Relaxed crystal structures

Cs2K2ZnP2 (R-3m), relaxed in r2SCAN+rVV10:
{"group": "R-3m", "cell": {"a": 5.969, "c": 25.604}, "sites": [["Cs", "6c", 0, 0, 0.379], ["K", "6c", 0, 0, 0.2088], ["Zn", "3a", 0, 0, 0], ["P", "6c", 0, 0, 0.0857]]}

Na4SrP2 (R-3m), relaxed in r2SCAN+rVV10:
{"group": "R-3m", "cell": {"a": 4.819, "c": 24.519}, "sites": [["Na", "6c", 0, 0, 0.4099], ["Na", "6c", 0, 0, 0.1382], ["Sr", "3a", 0, 0, 0], ["P", "6c", 0, 0, 0.2575]]}

Na2Li2SrP2 (R-3m), relaxed in r2SCAN+rVV10:
{"group": "R-3m", "cell": {"a": 4.438, "c": 25.419}, "sites": [["Li", "6c", 0, 0, 0.4142], ["Na", "6c", 0, 0, 0.1354], ["Sr", "3a", 0, 0, 0], ["P", "6c", 0, 0, 0.2551]]}

Na2Li2BaP2 (R-3m), relaxed in r2SCAN+rVV10:
{"group": "R-3m", "cell": {"a": 4.514, "c": 26.328}, "sites": [["Li", "6c", 0, 0, 0.4207], ["Na", "6c", 0, 0, 0.1363], ["Ba", "3a", 0, 0, 0], ["P", "6c", 0, 0, 0.2508]]}

Na2Li2CaP2 (R-3m), relaxed in r2SCAN+rVV10:
{"group": "R-3m", "cell": {"a": 4.38, "c": 24.395}, "sites": [["Li", "6c", 0, 0, 0.4048], ["Na", "6c", 0, 0, 0.1343], ["Ca", "3a", 0, 0, 0], ["P", "6c", 0, 0, 0.2602]]}

Na4CaP2 (R-3m), relaxed in r2SCAN+rVV10:
{"group": "R-3m", "cell": {"a": 4.773, "c": 23.617}, "sites": [["Na", "6c", 0, 0, 0.3997], ["Na", "6c", 0, 0, 0.1375], ["Ca", "3a", 0, 0, 0], ["P", "6c", 0, 0, 0.2615]]}

K2Li2SrP2 (R-3m), relaxed in r2SCAN+rVV10:
{"group": "R-3m", "cell": {"a": 4.563, "c": 28.761}, "sites": [["Li", "6c", 0, 0, 0.3966], ["K", "6c", 0, 0, 0.1294], ["Sr", "3a", 0, 0, 0], ["P", "6c", 0, 0, 0.2671]]}

Sr2Mg2P2Te (R-3m), relaxed in r2SCAN+rVV10:
{"group": "R-3m", "cell": {"a": 4.387, "c": 33.681}, "sites": [["Sr", "6c", 0, 0, 0.3939], ["Mg", "6c", 0, 0, 0.1391], ["Te", "3a", 0, 0, 0], ["P", "6c", 0, 0, 0.2167]]}

Sr2Cd2P2Te (R-3m), relaxed in r2SCAN+rVV10:
{"group": "R-3m", "cell": {"a": 4.423, "c": 33.641}, "sites": [["Sr", "6c", 0, 0, 0.3936], ["Cd", "6c", 0, 0, 0.1378], ["Te", "3a", 0, 0, 0], ["P", "6c", 0, 0, 0.2192]]}

Na2Li2MgP2 (R-3m), relaxed in r2SCAN+rVV10:
{"group": "R-3m", "cell": {"a": 4.311, "c": 22.995}, "sites": [["Li", "6c", 0, 0, 0.3831], ["Na", "6c", 0, 0, 0.1317], ["Mg", "3a", 0, 0, 0], ["P", "6c", 0, 0, 0.2664]]}
